Relaxed point defects in WO2F2 (Pmc21)

Each is one defect in a periodic cell, named by the atoms that it adds and removes. Nearby atoms may have rearranged, and its site needn't be the most stable one. Unless it was free, the lattice is the bulk crystal's, which may come from another functional.

Ru in place of one W atom (F20O20RuW9, charge +2), loosely relaxed in HSE06:
50
Lattice="6.4589 0 -7.6695 -6.4589 7.7552 0 6.4589 3.8776 7.6695" pbc="T T T"
O -0.021 7.7 -6.145
F 1.748 7.82 -4.276
F -1.776 7.863 -4.276
W 6.457 3.657 -4.186
O 6.467 1.919 -4.094
O -0.035 5.822 -4.003
F 1.815 4.025 -3.866
F 4.66 3.952 -3.919
W -0.017 7.558 -3.831
O -0.002 3.93 -2.052
O 6.458 3.891 -2.109
O 6.448 7.745 -2.058
O -0.013 7.766 -2.109
W 6.466 4.089 -0.367
W -0.004 4.166 -0.29
F -1.79 7.693 -0.276
F 1.79 7.719 -0.29
O -0.042 1.83 -0.172
F 11.105 3.707 -0.18
O 6.473 5.828 -0.199
O 0.021 5.877 -0.162
F 8.292 7.654 -0.164
O 6.452 1.984 -0.142
F -1.777 3.717 -0.084
F 1.752 3.657 -0.079
F 8.262 3.797 -0.071
F -4.656 7.655 -0.144
F 4.657 7.668 -0.116
W 6.476 7.936 -0.134
O 6.486 9.66 -0.139
F 4.673 3.816 -0.04
W 0 8.015 0.017
O -0.007 3.886 1.725
O 6.491 3.885 1.788
O 6.495 7.716 1.777
O 0.002 7.811 1.766
W 6.487 3.677 3.507
W 6.48 7.558 3.599
F 1.796 7.846 3.603
F -1.81 7.866 3.591
F 1.793 3.974 3.744
O -0.016 5.836 3.664
O 6.517 5.829 3.729
O 0.004 9.701 3.679
W -0.01 7.56 3.801
F 4.667 7.806 3.771
F 4.731 4.012 3.944
F 8.246 3.963 3.962
O 6.47 3.806 5.819
Ru 6.448 4.049 7.506

Ru in place of one W atom (F20O20RuW9, charge +1, atomic moments summing to 0.9 μB), loosely relaxed in HSE06:
50
Lattice="6.4589 0 -7.6695 -6.4589 7.7552 0 6.4589 3.8776 7.6695" pbc="T T T"
O -0.021 7.742 -6.142
F 1.766 7.81 -4.266
F -1.795 7.86 -4.257
W 6.462 3.651 -4.165
O 6.471 1.913 -4.074
O -0.039 5.806 -4.054
F 4.663 3.943 -3.879
F 1.823 4.009 -3.911
W -0.018 7.547 -3.889
O -0.009 7.727 -2.155
O -0.005 3.919 -2.085
O 6.467 3.868 -2.065
O 6.451 7.724 -2.065
W -0.006 4.085 -0.299
W 6.47 4.061 -0.32
F -1.792 7.636 -0.31
F 1.79 7.666 -0.313
Ru -0.007 0.231 -0.17
O -0.038 1.959 -0.185
F 11.048 3.955 -0.198
O 0.015 5.813 -0.173
O 6.481 5.797 -0.164
F 4.661 7.656 -0.156
F 8.293 7.653 -0.201
F -4.598 7.902 -0.153
O 6.445 1.924 -0.147
F -1.815 3.815 -0.063
F 1.795 3.769 -0.063
W 6.478 7.952 -0.12
O 6.483 9.665 -0.144
F 8.256 3.744 -0.008
F 4.675 3.781 0.003
W -0.006 7.95 -0.005
O -0.006 3.879 1.756
O 6.482 3.852 1.846
O 6.495 7.715 1.765
O -0.004 7.762 1.751
W 6.482 3.655 3.576
W 6.477 7.552 3.608
F -1.814 7.836 3.579
F 1.798 7.826 3.583
O -0.012 5.817 3.683
O 6.516 5.826 3.717
F 4.654 7.787 3.723
O -0.002 9.673 3.716
F 1.8 3.965 3.774
W -0.01 7.545 3.805
F 8.264 3.95 3.938
F 4.708 4.004 3.931
O 6.476 3.843 5.798

Ru in place of one W atom (F20O20RuW9, atomic moments summing to 1.8 μB), loosely relaxed in HSE06:
50
Lattice="6.4589 0 -7.6695 -6.4589 7.7552 0 6.4589 3.8776 7.6695" pbc="T T T"
O 0.007 7.725 -5.955
F 4.653 3.949 -4.113
F 1.813 3.952 -4.111
F -1.809 7.83 -4.114
F 1.802 7.839 -4.097
O 6.452 1.918 -3.984
O 0.002 5.807 -3.973
W 6.457 3.657 -3.824
W -0.004 7.543 -3.825
O 0.002 3.85 -2.093
O 6.457 3.853 -2.083
O -0.012 7.728 -2.085
O 6.473 7.722 -2.085
F -1.798 3.77 -0.296
F 1.805 3.773 -0.293
F 4.659 3.813 -0.254
F 8.261 3.793 -0.26
F -1.804 7.665 -0.271
F 1.798 7.673 -0.277
F 4.668 7.703 -0.282
F 8.281 7.705 -0.278
O 0 1.873 -0.15
O 6.452 1.951 -0.125
F 11.064 3.906 -0.122
O 0.001 5.811 -0.114
O 6.473 5.838 -0.105
F -4.597 7.8 -0.134
O 6.474 9.733 -0.148
Ru 0.004 0.172 0.003
W 0.002 4.079 -0.009
W 6.464 4.1 0.038
W -0.006 7.973 0.011
W 6.474 7.996 -0.001
O -0.002 3.849 1.729
O 6.471 7.806 1.745
O 6.463 3.901 1.778
O -0.002 7.785 1.755
F 1.802 3.941 3.555
F 4.657 3.954 3.604
F 8.267 3.951 3.607
F -1.802 7.826 3.568
F 1.809 7.828 3.553
F 4.657 7.823 3.55
O 0.004 5.797 3.686
O 6.467 5.801 3.704
O 0.003 9.683 3.73
W 0.005 7.534 3.839
W 6.464 7.538 3.828
W 6.462 3.662 3.892
O 6.46 3.842 5.639

Ru in place of one W atom (F20O20RuW9, charge -1, atomic moments summing to 2.8 μB), loosely relaxed in HSE06:
50
Lattice="6.4589 0 -7.6695 -6.4589 7.7552 0 6.4589 3.8776 7.6695" pbc="T T T"
O 0 7.783 -5.798
F 1.822 3.976 -4.177
F 4.64 3.958 -4.113
O 0.009 5.827 -3.974
W 0 7.565 -4.025
O 6.445 1.95 -3.94
W 6.453 3.69 -3.834
F -1.822 7.845 -3.806
F 1.818 7.867 -3.811
O 0.006 3.814 -2.181
O 6.457 3.866 -2.086
O 6.469 7.756 -2.112
O -0.001 7.747 -1.981
F -1.813 3.781 -0.347
F 1.817 3.771 -0.332
F 4.656 3.782 -0.261
F 8.273 3.758 -0.274
F 4.642 7.676 -0.282
F 8.299 7.69 -0.277
O 0.005 5.753 -0.15
W -0.002 7.924 -0.173
O 6.464 9.743 -0.176
Ru -0.002 0.144 -0.089
O -0.005 1.914 -0.112
O 6.453 1.911 -0.114
F 11.07 3.902 -0.094
O 6.477 5.797 -0.138
F -4.617 7.792 -0.104
W 6.469 7.997 -0.146
W 0 4.013 -0.035
W 6.468 4.07 0.01
F -1.825 7.606 -0.031
F 1.824 7.617 -0.036
O -0.007 3.844 1.719
O 6.466 7.796 1.654
O 6.47 3.879 1.759
O 0.002 7.734 1.818
F 4.65 7.857 3.49
F 1.811 3.939 3.551
F 4.649 3.966 3.571
F 8.281 3.97 3.578
O 6.463 5.81 3.593
O 0.005 5.788 3.679
W 0.006 7.54 3.678
W 6.464 7.55 3.726
F -1.831 7.854 3.685
F 1.841 7.851 3.682
O 0.007 9.724 3.723
W 6.465 3.698 3.846
O 6.459 3.935 5.597

Ru in place of one W atom (F20O20RuW9, charge -2, atomic moments summing to 1.9 μB), loosely relaxed in HSE06:
50
Lattice="6.4589 0 -7.6695 -6.4589 7.7552 0 6.4589 3.8776 7.6695" pbc="T T T"
O -0.003 7.83 -5.808
F 1.828 3.978 -4.183
F 4.623 3.952 -4.062
W -0.002 7.576 -4.062
O 0.003 5.828 -4.038
O 6.449 1.947 -3.936
W 6.455 3.693 -3.853
F -1.829 7.846 -3.827
F 1.822 7.861 -3.83
O 0.005 3.854 -2.202
O 6.451 3.833 -2.082
O 6.468 7.76 -2.092
O -0.002 7.693 -2.005
F 4.646 3.723 -0.256
F 8.283 3.705 -0.283
F -1.836 3.914 -0.315
F 1.845 3.905 -0.312
F 4.636 7.653 -0.265
F 8.298 7.669 -0.258
W 0 7.808 -0.202
W 6.465 7.992 -0.154
O 6.458 9.735 -0.183
Ru -0.004 0.149 -0.125
O -0.003 2.078 -0.103
F 11.07 3.963 -0.128
O 6.474 5.739 -0.149
O 0.007 5.754 -0.127
F -4.623 7.841 -0.138
O -0.003 9.58 -0.124
W 0.003 3.918 0.007
W 6.468 4.005 -0.02
F -1.842 7.605 -0.011
F 1.844 7.615 -0.018
O 6.462 7.776 1.648
O 6.477 3.829 1.737
O 0.003 3.911 1.804
O 0.004 7.699 1.845
F 4.646 3.965 3.543
F 4.638 7.854 3.488
F 1.831 3.938 3.62
F 8.291 3.971 3.557
O 6.464 5.818 3.579
O 0.004 5.794 3.74
W 0.006 7.548 3.676
W 6.462 7.568 3.721
F -1.835 7.859 3.719
F 1.848 7.852 3.718
O 0.011 9.721 3.727
W 6.468 3.707 3.819
O 6.457 3.966 5.555

Ru in place of one W atom (F20O20RuW9, charge -4), loosely relaxed in HSE06:
50
Lattice="6.4589 0 -7.6695 -6.4589 7.7552 0 6.4589 3.8776 7.6695" pbc="T T T"
O 0.013 7.785 -5.876
W 0.008 7.59 -4.154
F 1.858 3.935 -4.119
F 4.613 3.982 -4.131
O 6.445 1.964 -4.031
O 0.021 5.825 -4.049
W 6.448 3.716 -3.896
F 4.623 7.815 -3.864
F -1.83 7.866 -3.894
F 1.843 7.9 -3.891
O 0.01 3.874 -2.202
O 6.412 3.803 -2.132
O 0.009 7.748 -2.05
O 6.469 7.725 -2.016
F 4.599 3.712 -0.271
F 8.262 3.7 -0.326
F -1.828 4.045 -0.329
F 1.858 4.016 -0.34
W 0.013 7.745 -0.277
F 4.614 7.636 -0.151
F -4.482 7.832 -0.182
W 6.462 7.965 -0.16
O 6.457 9.697 -0.163
O 0.001 2.084 -0.145
W 0.013 3.837 -0.06
F 10.929 3.98 -0.126
O 6.443 5.656 -0.136
O 0.038 5.888 -0.148
F 8.309 7.632 -0.137
O -0.016 9.606 -0.14
W 6.444 3.899 -0.002
F -1.822 7.721 0.041
F 1.871 7.777 0.01
O 0.019 3.929 1.746
O 6.458 7.749 1.727
O 6.459 3.777 1.757
O 0.031 7.725 1.892
F 1.835 3.951 3.597
F 4.617 3.952 3.577
F 8.295 3.964 3.592
O 6.452 5.807 3.626
F 4.613 7.839 3.562
O 0.013 5.805 3.741
W 0.017 7.579 3.664
W 6.463 7.567 3.686
F 1.868 7.821 3.824
O 0.007 9.667 3.77
W 6.458 3.686 3.852
O 6.444 3.901 5.572
Ru 6.455 3.979 7.509

Ru in place of one W atom (F20O20RuW9, charge -3, atomic moments summing to 1 μB), loosely relaxed in HSE06:
50
Lattice="6.4589 0 -7.6695 -6.4589 7.7552 0 6.4589 3.8776 7.6695" pbc="T T T"
O 0.011 7.8 -5.847
F 1.849 3.944 -4.128
F 4.623 3.976 -4.129
W 0.006 7.579 -4.129
O 6.446 1.962 -4.02
O 0.016 5.827 -4.045
W 6.452 3.707 -3.885
F -1.824 7.858 -3.862
F 1.83 7.886 -3.852
F 4.632 7.832 -3.848
O 0.005 3.876 -2.206
O 6.426 3.804 -2.125
O -0.001 7.742 -2.04
O 6.472 7.73 -2.007
F 4.618 3.709 -0.278
F 8.27 3.696 -0.322
F -1.833 4.025 -0.324
F 1.85 4.009 -0.336
W 0.004 7.766 -0.268
O 0.02 5.861 -0.157
F -4.555 7.833 -0.182
W 6.465 7.963 -0.157
O 6.459 9.703 -0.16
O -0.001 2.11 -0.149
W 0.008 3.887 -0.054
F 11.001 3.966 -0.135
O 6.456 5.676 -0.139
F 4.627 7.623 -0.15
F 8.303 7.624 -0.138
O -0.012 9.594 -0.135
W 6.452 3.927 -0.011
F -1.832 7.695 0.04
F 1.855 7.73 0.014
O 6.467 3.785 1.743
O 0.015 3.949 1.742
O 6.461 7.75 1.715
O 0.021 7.715 1.894
F 4.631 3.944 3.542
F 4.62 7.843 3.546
F 1.831 3.948 3.584
F 8.291 3.957 3.559
O 6.454 5.801 3.609
O 0.013 5.802 3.749
W 0.016 7.565 3.663
W 6.462 7.558 3.689
W 6.462 3.687 3.831
F 1.857 7.833 3.83
O 0.011 9.681 3.758
O 6.446 3.924 5.544
Ru 6.454 3.995 7.513
